Relaxed point defects in Bi2SiSe4 (R-3m)

Each is one defect in a periodic cell, named by the atoms that it adds and removes. Nearby atoms may have rearranged, and its site needn't be the most stable one. Unless it was free, the lattice is the bulk crystal's, which may come from another functional.

Bi in place of one Se atom (Bi15Se27Si7, charge +3), loosely relaxed in r2SCAN+rVV10:
49
Lattice="-10.1352 3.5109 0 -2.027 10.5328 0 0 -4.6813 -13.0034" pbc="T T T"
Si -12.022 9.292 -12.852
Si -6 -1.103 -12.832
Si -8.179 2.322 -12.842
Se -2.006 -3.424 -11.63
Se -6.023 3.458 -11.649
Se -8.15 7.054 -11.602
Se -8.087 0 -11.526
Se -4.24 -0.12 -11.412
Se -9.911 3.367 -11.401
Se -1.993 3.744 -11.392
Bi -2.001 1.198 -9.568
Bi -6.058 1.133 -9.442
Bi -10.089 1.211 -9.424
Bi -8.107 4.664 -9.4
Bi -4.016 4.696 -9.355
Bi -10.187 8.185 -9.413
Bi -6.073 8.212 -9.383
Se -2.007 -1.082 -7.915
Se -3.964 2.337 -7.903
Se -10.144 5.785 -7.876
Se -8.095 2.376 -7.801
Se -1.998 5.827 -7.769
Se -6.089 5.877 -7.77
Se -8.084 9.414 -7.815
Se -4.08 0.015 -5.273
Se -10.127 3.375 -5.164
Se -2.02 3.499 -5.22
Se -6.032 3.562 -5.188
Se -8.243 7.015 -5.151
Se -4.077 6.995 -5.199
Se -10.184 10.514 -5.152
Bi -6.073 1.17 -3.675
Bi -2.026 1.16 -3.693
Bi -8.105 4.657 -3.724
Bi -6.105 8.198 -3.679
Bi -3.968 4.749 -3.549
Bi -2.027 8.076 -3.49
Bi -10.257 8.198 -3.485
Se -6.08 5.902 -1.608
Se -8.11 2.315 -1.547
Se -3.971 2.265 -1.512
Se -10.196 5.809 -1.527
Se -4.203 9.31 -1.536
Se -8.131 9.484 -1.531
Bi -2.036 5.815 -0.416
Si -4.565 7.245 -0.36
Si -1.993 2.942 -0.317
Si -9.698 10.876 -0.259
Si -6.092 10.505 -0.13

Bi in place of one Se atom (Bi15Se27Si7, charge +5), loosely relaxed in r2SCAN+rVV10:
49
Lattice="-10.1352 3.5109 0 -2.027 10.5328 0 0 -4.6813 -13.0034" pbc="T T T"
Si -2.072 -1.197 -12.971
Si -6.009 -1.109 -12.963
Si -6.099 5.865 -12.985
Se -6.315 3.601 -11.778
Se -10.068 3.732 -11.776
Se -8.002 6.858 -11.753
Se -8.123 0.344 -11.685
Se -1.757 3.392 -11.661
Se -4.031 0.001 -11.558
Se -4.298 6.911 -11.639
Bi -10.146 1.26 -9.511
Bi -8.132 4.72 -9.473
Bi -6.083 1.159 -9.367
Bi -2.062 1.22 -9.392
Bi -4.1 4.681 -9.418
Bi -6.084 8.245 -9.437
Bi -10.074 8.183 -9.323
Se -2.059 -1.121 -7.862
Se -8.144 2.385 -7.91
Se -6.083 5.858 -7.909
Se -4.052 2.362 -7.813
Se -10.131 5.874 -7.823
Se -8.061 9.438 -7.764
Bi -2.053 6.004 -7.571
Se -10.164 3.433 -5.193
Se -6.046 3.499 -5.175
Se -8.14 6.933 -5.187
Se -4.021 -0.035 -5.143
Se -2.045 3.491 -5.097
Se -4.118 6.927 -5.093
Se -10.146 10.514 -5.127
Bi -6.028 1.181 -3.594
Bi -4.061 4.646 -3.59
Bi -8.132 4.669 -3.612
Bi -10.109 8.136 -3.557
Bi -1.997 8.166 -3.552
Bi -2.014 1.055 -3.524
Bi -6.133 8.159 -3.502
Se -4.041 2.097 -1.393
Se -9.975 5.923 -1.415
Se -6.263 5.943 -1.428
Se -1.912 5.906 -1.413
Se -8.112 9.362 -1.433
Se -4.242 9.419 -1.423
Se -10.156 12.631 -1.373
Si -8.108 7.066 -0.086
Si -10.201 10.522 -0.056
Si -3.999 6.98 0.001
Si -12.097 13.982 -0.019

Bi in place of one Se atom (Bi15Se27Si7, charge +7), loosely relaxed in r2SCAN+rVV10:
49
Lattice="-10.1352 3.5109 0 -2.027 10.5328 0 0 -4.6813 -13.0034" pbc="T T T"
Si -0.08 -4.522 -12.948
Si -6.342 -0.989 -12.803
Si -8.087 2.316 -12.845
Si -3.902 2.967 -12.737
Se -8.4 7.268 -11.819
Se -1.916 -3.286 -11.663
Se -8.123 0.002 -11.577
Se -5.889 3.366 -11.586
Se -4.451 -0.359 -11.505
Se -9.78 3.412 -11.386
Se -2.182 3.889 -11.445
Bi -2.001 1.206 -9.574
Bi -6.029 1.125 -9.469
Bi -10.104 1.306 -9.377
Bi -8.047 4.664 -9.303
Bi -6.131 8.122 -9.311
Bi -10.181 8.264 -9.237
Bi -4.077 4.726 -9.123
Se -2.067 -1.068 -7.94
Se -3.961 2.268 -7.857
Se -10.191 5.777 -7.903
Se -8.066 2.414 -7.769
Se -8.092 9.355 -7.757
Se -2.01 5.892 -7.65
Se -6.09 5.881 -7.549
Se -10.114 3.402 -5.257
Se -2.028 3.404 -5.301
Se -6.05 3.468 -5.262
Se -10.16 10.508 -5.276
Se -4.052 -0.145 -5.229
Se -8.144 6.948 -5.239
Se -4.074 6.986 -5.168
Bi -6.103 1.094 -3.729
Bi -1.988 1.15 -3.705
Bi -8.029 4.623 -3.714
Bi -10.181 8.128 -3.723
Bi -6.096 8.13 -3.675
Bi -2 8.184 -3.68
Bi -4.052 4.601 -3.63
Se -10.242 5.932 -1.55
Se -8.036 2.322 -1.54
Se -3.916 2.254 -1.496
Se -8.136 9.506 -1.468
Se -6.013 5.395 -1.439
Se -4.147 9.283 -1.397
Bi -2.096 5.793 -0.858
Si -9.784 10.816 -0.389
Si -2.019 3.03 -0.336
Si -6.102 10.541 -0.162

Bi in place of one Se atom (Bi15Se27Si7, charge -1), loosely relaxed in r2SCAN+rVV10:
49
Lattice="-10.1352 3.5109 0 -2.027 10.5328 0 0 -4.6813 -13.0034" pbc="T T T"
Si -1.997 -1.212 -12.995
Si -7.972 2.346 -12.99
Si -4.039 2.363 -13.002
Si -10.19 5.731 -12.965
Si -6.172 5.927 -12.985
Se -6.113 3.466 -11.583
Se -10.161 3.58 -11.573
Se -8.054 6.986 -11.601
Se -4.044 7.038 -11.551
Se -8.104 -0.039 -11.545
Se -4.047 0.008 -11.518
Se -2.009 3.494 -11.539
Bi -6.098 1.166 -9.539
Bi -2.05 1.166 -9.548
Bi -8.123 4.677 -9.484
Bi -6.103 8.198 -9.535
Bi -10.171 1.122 -9.412
Bi -4.028 4.704 -9.425
Bi -10.181 8.185 -9.399
Se -2.053 -1.151 -7.89
Se -4.073 2.322 -7.902
Se -8.086 2.365 -7.884
Se -10.116 5.8 -7.858
Se -6.104 5.859 -7.88
Se -8.059 9.377 -7.89
Bi -2.023 5.843 -7.402
Se -4.07 -0.012 -5.128
Se -10.157 3.477 -5.133
Se -6.09 3.502 -5.144
Se -2.051 3.482 -5.145
Se -8.122 7.03 -5.147
Se -4.085 7.026 -5.119
Se -10.129 10.52 -5.142
Bi -2.014 1.125 -3.462
Bi -6.052 1.165 -3.497
Bi -8.106 4.669 -3.513
Bi -4.044 4.667 -3.509
Bi -10.109 8.171 -3.504
Bi -6.1 8.203 -3.471
Bi -2.025 8.197 -3.466
Se -4.075 2.331 -1.513
Se -8.111 2.396 -1.526
Se -10.18 5.816 -1.52
Se -6.105 5.848 -1.502
Se -2.044 5.831 -1.509
Se -4.018 9.323 -1.539
Se -8.107 9.353 -1.513
Si -10.105 3.524 -0.03
Si -6.172 3.48 -0.007

Bi in place of one Se atom (Bi15Se27Si7, charge +2, atomic moments summing to 0.6 μB), loosely relaxed in r2SCAN+rVV10:
49
Lattice="-10.1352 3.5109 0 -2.027 10.5328 0 0 -4.6813 -13.0034" pbc="T T T"
Si -4.407 2.505 -12.992
Si -2.172 5.742 -12.863
Si -8.191 2.137 -12.819
Se -8.286 6.957 -11.632
Se -4.024 7.02 -11.558
Se -8.124 -0.017 -11.501
Se -4.177 -0.008 -11.468
Se -10.101 3.222 -11.484
Se -6.168 3.501 -11.506
Se -2.18 3.634 -11.408
Bi -6.125 1.139 -9.522
Bi -2.08 1.156 -9.54
Bi -10.14 1.117 -9.396
Bi -8.181 4.646 -9.392
Bi -4.112 4.638 -9.414
Bi -10.267 8.129 -9.431
Bi -6.168 8.22 -9.44
Se -2.092 -1.162 -7.898
Se -4.027 2.291 -7.89
Se -8.153 9.365 -7.873
Se -8.138 2.345 -7.807
Se -10.209 5.799 -7.84
Se -2.059 5.756 -7.772
Se -6.206 5.885 -7.843
Se -4.011 -0.007 -5.217
Se -10.102 3.509 -5.179
Se -1.991 3.486 -5.164
Se -5.977 3.585 -5.203
Se -8.122 7.042 -5.218
Se -4.025 7.037 -5.224
Se -10.137 10.525 -5.127
Bi -8.036 4.748 -3.737
Bi -6.037 8.179 -3.682
Bi -5.964 1.229 -3.596
Bi -1.965 1.169 -3.576
Bi -3.952 4.741 -3.609
Bi -1.952 8.133 -3.521
Bi -10.2 8.259 -3.46
Se -8.038 2.344 -1.574
Se -8.064 9.521 -1.559
Se -3.986 2.333 -1.492
Se -10.115 5.776 -1.47
Se -6.018 5.856 -1.503
Se -4.182 9.34 -1.448
Bi -1.861 5.94 -0.881
Si -9.632 10.884 -0.42
Si -6.054 10.599 -0.16
Si -1.677 3.197 -0.021
Si -5.926 3.654 -0.031

Bi in place of one Se atom (Bi15Se27Si7, charge +4, atomic moments summing to 0.6 μB), loosely relaxed in r2SCAN+rVV10:
49
Lattice="-10.1352 3.5109 0 -2.027 10.5328 0 0 -4.6813 -13.0034" pbc="T T T"
Si -5.989 -1.095 -12.818
Si -8.172 2.313 -12.818
Si -12.005 9.299 -12.821
Se -5.974 3.417 -11.676
Se -2.015 -3.393 -11.648
Se -8.195 7.028 -11.61
Se -8.072 0.013 -11.533
Se -4.228 -0.115 -11.399
Se -9.908 3.375 -11.403
Se -1.981 3.757 -11.397
Bi -2 1.196 -9.573
Bi -6.043 1.122 -9.419
Bi -10.078 1.221 -9.41
Bi -8.102 4.651 -9.362
Bi -10.191 8.192 -9.394
Bi -6.078 8.216 -9.369
Bi -3.999 4.691 -9.313
Se -2.01 -1.08 -7.921
Se -3.961 2.331 -7.892
Se -10.134 5.795 -7.878
Se -8.099 2.366 -7.785
Se -1.995 5.834 -7.753
Se -6.078 5.88 -7.754
Se -8.076 9.409 -7.803
Se -4.085 0.003 -5.268
Se -10.141 3.41 -5.194
Se -2.041 3.473 -5.216
Se -6.061 3.559 -5.21
Se -8.232 7.005 -5.164
Se -4.067 7.022 -5.196
Se -10.177 10.505 -5.172
Bi -8.128 4.66 -3.753
Bi -6.096 1.159 -3.69
Bi -2.042 1.162 -3.677
Bi -6.101 8.2 -3.676
Bi -3.995 4.735 -3.594
Bi -2.017 8.115 -3.547
Bi -10.26 8.193 -3.505
Se -6.081 5.897 -1.571
Se -8.068 2.292 -1.503
Se -3.951 2.284 -1.486
Se -10.221 5.847 -1.536
Se -4.198 9.268 -1.515
Se -8.169 9.499 -1.51
Bi -2.041 5.817 -0.564
Si -4.562 7.226 -0.378
Si -1.995 2.953 -0.31
Si -9.715 10.872 -0.252
Si -6.096 10.494 -0.121

Bi in place of one Se atom (Bi15Se27Si7, charge +6, atomic moments summing to 0.6 μB), loosely relaxed in r2SCAN+rVV10:
49
Lattice="-10.1352 3.5109 0 -2.027 10.5328 0 0 -4.6813 -13.0034" pbc="T T T"
Si -6.158 -0.956 -12.896
Si -4.076 2.773 -12.852
Si -2.141 5.904 -12.945
Si -8.062 2.298 -12.836
Se -1.972 -3.348 -11.656
Se -8.314 7.191 -11.728
Se -8.024 -0.016 -11.607
Se -5.985 3.453 -11.597
Se -4.333 -0.194 -11.508
Se -2.286 3.73 -11.484
Se -9.833 3.367 -11.416
Bi -2.017 1.199 -9.588
Bi -6.058 1.139 -9.468
Bi -10.102 1.276 -9.404
Bi -8.104 4.673 -9.345
Bi -10.226 8.246 -9.348
Bi -6.134 8.162 -9.337
Bi -4.069 4.708 -9.189
Se -2.05 -1.093 -7.946
Se -3.966 2.277 -7.871
Se -10.199 5.815 -7.915
Se -8.089 2.41 -7.783
Se -8.155 9.363 -7.826
Se -6.121 5.908 -7.651
Se -2.014 5.864 -7.712
Se -4.069 -0.124 -5.26
Se -10.123 3.431 -5.203
Se -2.027 3.416 -5.249
Se -6.051 3.518 -5.203
Se -8.154 6.96 -5.196
Se -10.181 10.486 -5.213
Se -4.013 7.006 -5.144
Bi -6.08 1.113 -3.727
Bi -2.019 1.148 -3.693
Bi -8.036 4.667 -3.683
Bi -6.084 8.149 -3.685
Bi -4.012 4.649 -3.573
Bi -10.221 8.141 -3.624
Bi -1.992 8.173 -3.635
Se -4.018 2.308 -1.465
Se -5.993 5.609 -1.461
Se -10.292 5.836 -1.533
Se -8.11 9.488 -1.492
Se -7.864 2.374 -1.44
Se -4.151 9.276 -1.41
Bi -1.967 5.764 -0.776
Si -2.053 2.99 -0.321
Si -9.673 10.847 -0.342
Si -6.115 10.506 -0.125

Si in place of one Bi atom (Bi13Se28Si8, charge +1), loosely relaxed in r2SCAN+rVV10:
49
Lattice="-10.1352 3.5109 0 -2.027 10.5328 0 0 -4.6813 -13.0034" pbc="T T T"
Si -10.082 5.641 -12.995
Si -6.155 5.865 -12.919
Si -8.117 2.487 -12.847
Se -4.107 -0.057 -11.618
Se -9.991 3.501 -11.564
Se -6.148 3.572 -11.47
Se -8.074 7.044 -11.472
Se -4.12 7.058 -11.49
Se -8.065 0.096 -11.409
Se -2.012 2.741 -10.864
Bi -10.086 1.242 -9.585
Bi -6.127 8.213 -9.572
Bi -6.085 1.136 -9.517
Bi -8.113 4.696 -9.515
Bi -4.036 4.698 -9.474
Bi -10.196 8.227 -9.49
Si -2.005 1.626 -8.842
Se -2.015 -0.594 -8.256
Se -8.061 2.341 -7.895
Se -6.038 5.894 -7.895
Se -2.044 5.955 -7.899
Se -8.145 9.366 -7.888
Se -3.906 2.394 -7.778
Se -10.215 5.909 -7.774
Se -4.095 -0.008 -5.161
Se -6.097 3.5 -5.153
Se -2.015 3.553 -5.159
Se -8.116 7.031 -5.182
Se -4.1 7.057 -5.156
Se -10.164 10.531 -5.156
Se -10.141 3.462 -5.133
Bi -2.03 1.146 -3.557
Bi -8.114 4.648 -3.557
Bi -10.129 8.187 -3.615
Bi -6.068 8.203 -3.578
Bi -6.133 1.182 -3.54
Bi -4.04 4.704 -3.547
Bi -2.031 8.183 -3.429
Se -8.214 2.404 -1.564
Se -4.06 2.349 -1.488
Se -10.181 5.727 -1.47
Se -5.938 5.825 -1.486
Se -2.03 5.814 -1.475
Se -4.055 9.423 -1.534
Se -8.17 9.407 -1.43
Si -0.036 0.067 -0.274
Si -4.066 6.775 -0.085
Si -2.176 3.355 -0.012
Si -5.929 3.604 -0.01

Si in place of one Bi atom (Bi13Se28Si8, charge +3), loosely relaxed in r2SCAN+rVV10:
49
Lattice="-10.1352 3.5109 0 -2.027 10.5328 0 0 -4.6813 -13.0034" pbc="T T T"
Si -4.132 2.039 -12.935
Si -8.083 2.443 -12.833
Se -4.375 -0.122 -11.704
Se -9.955 3.473 -11.579
Se -8.093 7.254 -11.622
Se -8.004 0.048 -11.461
Se -6.126 3.515 -11.473
Se -4.008 7.033 -11.493
Se -2.078 2.575 -10.886
Bi -10.125 1.236 -9.586
Bi -6.102 1.159 -9.529
Bi -8.103 4.658 -9.452
Bi -4.002 4.655 -9.481
Bi -10.219 8.196 -9.492
Bi -6.157 8.218 -9.536
Si -2.026 1.564 -8.819
Se -2.036 -0.665 -8.222
Se -8.073 2.405 -7.883
Se -5.999 5.913 -7.917
Se -2.028 5.975 -7.905
Se -8.164 9.31 -7.914
Se -3.909 2.359 -7.757
Se -10.226 5.869 -7.778
Se -4.054 -0.04 -5.202
Se -1.997 3.571 -5.192
Se -8.081 7.04 -5.206
Se -10.18 10.582 -5.156
Se -10.133 3.478 -5.068
Se -6.084 3.543 -5.146
Se -4.001 7.086 -5.097
Bi -10.143 8.231 -3.664
Bi -2.021 1.144 -3.598
Bi -8.058 4.704 -3.56
Bi -4.01 4.688 -3.552
Bi -6.09 8.251 -3.642
Bi -6.124 1.203 -3.546
Bi -2.047 8.206 -3.412
Se -7.909 2.485 -1.459
Se -1.977 5.761 -1.462
Se -4.037 9.505 -1.517
Se -4.188 2.411 -1.401
Se -5.978 5.648 -1.415
Se -10.252 5.808 -1.434
Se -8.108 9.408 -1.431
Si -0.259 0.223 -0.109
Si -6.04 3.503 -0.143
Si -1.981 3.458 -0.06
Si -10.074 10.281 -0.011
Si -6.226 10.574 -0.033

Si in place of one Bi atom (Bi13Se28Si8, charge -1), loosely relaxed in r2SCAN+rVV10:
49
Lattice="-10.1352 3.5109 0 -2.027 10.5328 0 0 -4.6813 -13.0034" pbc="T T T"
Si -6.091 5.838 -12.952
Si -5.917 -1.019 -12.92
Si -8.297 2.401 -12.918
Si -2.008 5.639 -12.926
Se -8.089 0.016 -11.483
Se -4.07 0.015 -11.531
Se -10.099 3.47 -11.524
Se -6.086 3.524 -11.51
Se -2.014 3.544 -11.534
Se -8.086 7.021 -11.508
Se -4.054 7.006 -11.496
Bi -6.05 1.141 -9.494
Bi -10.142 1.233 -9.506
Bi -4.051 4.645 -9.508
Bi -8.17 4.7 -9.519
Bi -10.198 8.177 -9.508
Bi -6.062 8.225 -9.521
Si -2.041 1.187 -9.286
Se -2.02 -0.931 -7.967
Se -3.855 2.238 -7.95
Se -10.307 5.758 -7.953
Se -8.072 2.357 -7.883
Se -6.07 5.869 -7.901
Se -2.032 5.871 -7.883
Se -8.113 9.337 -7.881
Se -4.082 7.038 -5.154
Se -4.072 0.001 -5.125
Se -10.134 3.514 -5.132
Se -6.09 3.511 -5.141
Se -2.025 3.485 -5.132
Se -8.136 6.982 -5.141
Se -10.136 10.546 -5.144
Bi -6.087 1.163 -3.501
Bi -2.01 1.18 -3.496
Bi -8.095 4.67 -3.519
Bi -4.048 4.693 -3.498
Bi -10.136 8.181 -3.492
Bi -6.07 8.185 -3.516
Bi -2.008 8.18 -3.501
Se -4.015 2.355 -1.492
Se -6.012 5.83 -1.511
Se -2.034 5.847 -1.505
Se -10.165 5.935 -1.51
Se -4.082 9.321 -1.491
Se -8.141 9.4 -1.49
Se -10.198 12.811 -1.495
Si -4.124 7.006 -0.052
Si -10.113 10.599 -0.05
Si -2.008 3.462 -0.045

Si in place of one Se atom (Bi14Se27Si8, charge +2), loosely relaxed in r2SCAN+rVV10:
49
Lattice="-10.1352 3.5109 0 -2.027 10.5328 0 0 -4.6813 -13.0034" pbc="T T T"
Si -10.762 5.481 -12.866
Si -6.124 -1.251 -12.841
Se -1.995 -3.362 -11.624
Se -5.999 3.527 -11.621
Se -8.014 -0.091 -11.511
Se -4.086 -0.018 -11.492
Se -1.89 3.533 -11.498
Se -9.985 3.597 -11.479
Se -8.02 7.076 -11.535
Bi -6.031 8.198 -9.556
Bi -6.064 1.18 -9.48
Bi -8.094 4.738 -9.458
Bi -10.076 8.21 -9.5
Bi -10.113 1.206 -9.447
Bi -1.983 1.187 -9.431
Bi -4.018 4.708 -9.353
Se -1.949 -1.144 -7.872
Se -8.043 2.383 -7.886
Se -1.948 5.9 -7.858
Se -8.033 9.426 -7.884
Se -4.002 2.393 -7.848
Se -10.064 5.828 -7.841
Se -5.988 5.907 -7.838
Se -4.068 0.054 -5.25
Se -6.09 3.526 -5.151
Se -10.118 10.529 -5.232
Se -10.096 3.339 -5.119
Se -2.039 3.53 -5.134
Se -4.006 6.921 -5.065
Se -8.197 7.059 -5.115
Bi -6.099 1.179 -3.708
Bi -2.028 1.178 -3.66
Bi -8.089 4.571 -3.583
Bi -10.15 8.197 -3.58
Bi -6.092 8.22 -3.561
Bi -2.003 8.114 -3.51
Bi -3.92 4.781 -3.243
Se -6.077 5.963 -1.556
Se -3.967 2.208 -1.518
Se -8.094 2.446 -1.543
Se -10.243 5.912 -1.493
Se -4.05 9.235 -1.527
Se -8.009 9.337 -1.518
Si -2.639 5.408 -0.353
Si -2.054 3.01 -0.302
Si -4.426 7.205 -0.314
Si -9.808 3.411 -0.018
Si -8.049 7.334 -0.033
Si -6.19 10.531 -0.032

Si in place of one Se atom (Bi14Se27Si8, charge +4), loosely relaxed in r2SCAN+rVV10:
49
Lattice="-10.1352 3.5109 0 -2.027 10.5328 0 0 -4.6813 -13.0034" pbc="T T T"
Si -6.012 -1.113 -12.854
Si -8.21 2.398 -12.937
Si -11.926 9.174 -12.893
Se -2.086 -3.116 -11.706
Se -5.783 3.379 -11.706
Se -8.263 6.905 -11.617
Se -8.101 0.001 -11.517
Se -4.19 -0.003 -11.467
Se -9.968 3.58 -11.51
Se -1.848 3.584 -11.485
Bi -2.005 1.182 -9.506
Bi -6.076 1.142 -9.448
Bi -10.089 1.203 -9.386
Bi -8.098 4.668 -9.421
Bi -4.006 4.716 -9.361
Bi -10.103 8.223 -9.442
Bi -6.079 8.237 -9.428
Se -2.043 -1.094 -7.886
Se -3.984 2.401 -7.9
Se -10.089 5.813 -7.892
Se -8.102 2.369 -7.798
Se -6.027 5.893 -7.825
Se -1.982 5.895 -7.795
Se -8.072 9.433 -7.795
Se -4.1 -0.031 -5.17
Se -2.027 3.407 -5.201
Se -4.098 7.04 -5.174
Se -10.127 10.521 -5.178
Se -10.13 3.43 -5.139
Se -6.117 3.529 -5.12
Se -8.184 6.935 -5.093
Bi -6.128 1.108 -3.603
Bi -2.046 1.158 -3.607
Bi -8.148 4.63 -3.635
Bi -3.993 4.69 -3.582
Bi -6.061 8.154 -3.572
Bi -2.015 8.102 -3.534
Bi -10.233 8.184 -3.495
Se -3.965 2.417 -1.486
Se -5.944 5.833 -1.496
Se -10.313 6.013 -1.467
Se -4.064 9.112 -1.438
Se -8.322 9.435 -1.407
Se -10.179 12.588 -1.351
Si -2.071 5.798 -0.898
Si -2.108 3.349 -0.302
Si -4.245 6.973 -0.285
Si -10.138 10.493 -0.006
Si -6.042 10.462 -0.025

Si in place of one Se atom (Bi14Se27Si8, charge +6), loosely relaxed in r2SCAN+rVV10:
49
Lattice="-10.1352 3.5109 0 -2.027 10.5328 0 0 -4.6813 -13.0034" pbc="T T T"
Si -10.185 -0.891 -12.988
Si -3.663 2.807 -12.91
Se -1.962 -3.163 -11.692
Se -5.71 3.273 -11.746
Se -8.376 7.065 -11.716
Se -4.355 -0.36 -11.65
Se -7.966 -0.085 -11.627
Se -9.898 3.699 -11.508
Se -2.044 3.704 -11.498
Bi -1.985 1.224 -9.599
Bi -10.099 1.233 -9.374
Bi -6.016 1.176 -9.423
Bi -6.082 8.158 -9.355
Bi -10.092 8.289 -9.393
Bi -8.059 4.692 -9.343
Bi -4.059 4.731 -9.289
Se -10.167 5.821 -7.951
Se -2.011 -1.1 -7.938
Se -3.961 2.383 -7.869
Se -8.033 2.386 -7.809
Se -1.993 5.955 -7.797
Se -8.086 9.387 -7.802
Se -6.044 5.876 -7.669
Se -4.085 -0.139 -5.212
Se -10.17 3.39 -5.155
Se -2.051 3.424 -5.2
Se -10.173 10.487 -5.172
Se -6.114 3.504 -5.1
Se -8.178 6.925 -5.123
Se -4.044 6.981 -5.121
Bi -2.028 1.123 -3.693
Bi -6.106 8.125 -3.668
Bi -6.137 1.106 -3.625
Bi -10.222 8.137 -3.555
Bi -2.022 8.111 -3.575
Bi -8.1 4.615 -3.524
Bi -4.029 4.637 -3.507
Se -4.133 2.382 -1.393
Se -6.125 5.478 -1.41
Se -10.414 6.021 -1.401
Se -4.061 9.277 -1.415
Se -8.195 9.384 -1.426
Se -9.968 12.753 -1.392
Si -2.058 5.816 -0.935
Si -2.37 3.44 -0.15
Si -9.964 10.342 -0.051
Si -6.223 3.439 -0.022
Si -8.05 6.947 -0.023
Si -6.05 10.381 -0.042

Si in place of one Se atom (Bi14Se27Si8, charge -2), loosely relaxed in r2SCAN+rVV10:
49
Lattice="-10.1352 3.5109 0 -2.027 10.5328 0 0 -4.6813 -13.0034" pbc="T T T"
Si -5.933 -1.192 -13.001
Si -8.176 2.384 -12.969
Si -2.138 5.767 -12.951
Si -6.096 5.844 -12.839
Se -8.125 0.006 -11.472
Se -4.034 0.005 -11.505
Se -10.133 3.484 -11.505
Se -2.024 3.513 -11.501
Se -6.157 3.569 -11.453
Se -4.051 6.873 -11.455
Se -7.991 7.05 -11.469
Bi -10.128 1.163 -9.522
Bi -6.103 1.164 -9.531
Bi -8.117 4.688 -9.526
Bi -4.071 4.652 -9.511
Bi -10.155 8.195 -9.509
Bi -6.079 8.191 -9.487
Bi -2.037 1.174 -9.423
Se -8.104 2.337 -7.883
Se -6.056 5.841 -7.86
Se -2.002 5.843 -7.873
Se -8.091 9.365 -7.868
Se -1.979 -1.161 -7.836
Se -4.056 2.281 -7.836
Se -10.149 5.892 -7.846
Se -10.146 3.562 -5.158
Se -4.055 -0.03 -5.139
Se -6.137 3.454 -5.14
Se -2.059 3.503 -5.115
Se -8.069 6.981 -5.147
Se -4.049 7.005 -5.121
Se -10.157 10.497 -5.112
Bi -8.09 4.657 -3.578
Bi -1.973 1.134 -3.543
Bi -6.073 1.183 -3.522
Bi -6.09 8.145 -3.544
Bi -3.949 4.728 -3.393
Bi -1.998 8.067 -3.386
Bi -10.21 8.215 -3.401
Se -4.065 2.382 -1.459
Se -6.044 5.844 -1.472
Se -10.19 5.873 -1.456
Si -2.022 5.863 -1.481
Se -8.172 9.335 -1.466
Se -4.026 9.32 -1.469
Se -10.125 12.795 -1.483
Si -1.966 3.748 -0.2
Si -3.88 6.877 -0.196
Si -10.3 10.469 -0.235

Si in place of one Se atom (Bi14Se27Si8, charge +3, atomic moments summing to 0.5 μB), relaxed in r2SCAN+rVV10:
49
Lattice="-10.1352 3.5109 0 -2.027 10.5328 0 0 -4.6813 -13.0034" pbc="T T T"
Si -6.149 -1.273 -12.838
Si -10.911 5.396 -12.777
Se -5.943 3.497 -11.654
Se -1.987 -3.335 -11.625
Se -8.007 -0.103 -11.518
Se -4.06 0.006 -11.492
Se -1.837 3.538 -11.477
Se -10.005 3.639 -11.47
Se -8.006 7.087 -11.526
Bi -6.022 8.222 -9.581
Bi -6.037 1.182 -9.492
Bi -10.03 8.221 -9.454
Bi -10.105 1.195 -9.422
Bi -1.982 1.178 -9.405
Bi -8.079 4.756 -9.43
Bi -4.012 4.718 -9.342
Se -1.948 -1.152 -7.859
Se -8.024 2.388 -7.896
Se -8.01 9.436 -7.872
Se -4.012 2.413 -7.835
Se -10.04 5.834 -7.817
Se -5.98 5.935 -7.849
Se -1.941 5.91 -7.838
Se -4.057 0.047 -5.268
Se -6.121 3.522 -5.19
Se -10.113 10.503 -5.244
Se -10.101 3.335 -5.143
Se -2.043 3.539 -5.132
Se -4.017 6.948 -5.062
Se -8.19 7.022 -5.11
Bi -6.093 1.165 -3.727
Bi -2.046 1.181 -3.656
Bi -8.11 4.563 -3.592
Bi -10.133 8.19 -3.561
Bi -6.105 8.233 -3.553
Bi -2.002 8.114 -3.524
Bi -3.981 4.739 -3.31
Se -3.956 2.199 -1.53
Se -8.024 2.383 -1.476
Se -10.232 5.918 -1.505
Se -6.134 5.994 -1.542
Se -4.045 9.228 -1.537
Se -8.045 9.379 -1.497
Si -2.742 5.386 -0.441
Si -4.452 7.216 -0.358
Si -2.045 3.013 -0.312
Si -8.041 7.341 -0.067
Si -9.748 3.413 -0.002
Si -6.183 10.556 -0.027

Si in place of one Se atom (Bi14Se27Si8, charge +5, atomic moments summing to 0.6 μB), loosely relaxed in r2SCAN+rVV10:
49
Lattice="-10.1352 3.5109 0 -2.027 10.5328 0 0 -4.6813 -13.0034" pbc="T T T"
Si -10.096 5.653 -12.977
Si -3.627 2.837 -12.943
Si -2.493 -0.914 -12.805
Se -1.997 -3.034 -11.803
Se -5.621 3.305 -11.762
Se -7.987 -0.065 -11.579
Se -10.273 3.568 -11.568
Se -8.36 6.812 -11.637
Se -4.188 -0.07 -11.452
Se -1.914 3.533 -11.497
Bi -2.043 1.168 -9.563
Bi -6.077 8.189 -9.475
Bi -10.124 1.164 -9.404
Bi -8.149 4.642 -9.432
Bi -4.041 4.679 -9.361
Bi -10.079 8.241 -9.355
Bi -6.107 1.229 -9.296
Se -2.053 -1.195 -7.925
Se -10.1 5.808 -7.913
Se -6.113 5.818 -7.865
Se -8.129 2.335 -7.754
Se -4.022 2.423 -7.826
Se -1.989 5.877 -7.785
Se -8.044 9.389 -7.801
Se -10.214 3.438 -5.151
Se -6.031 3.446 -5.156
Se -2.001 3.433 -5.181
Se -4.058 -0.113 -5.136
Se -8.148 6.962 -5.13
Se -4.071 6.992 -5.142
Se -10.129 10.474 -5.135
Bi -6.099 1.128 -3.561
Bi -2.002 1.149 -3.622
Bi -8.107 4.635 -3.581
Bi -4.011 4.614 -3.593
Bi -6.078 8.125 -3.598
Bi -2.044 8.102 -3.562
Bi -10.164 8.184 -3.533
Se -6.156 5.601 -1.451
Se -10.015 5.795 -1.533
Se -3.979 9.311 -1.45
Se -8.247 9.392 -1.4
Se -10.037 12.743 -1.357
Se -4.143 2.503 -1.332
Si -2.065 5.888 -1.062
Si -6.215 3.518 -0.191
Si -10.029 3.754 -0.068
Si -8.052 6.746 -0.105
Si -6.186 10.451 -0.033
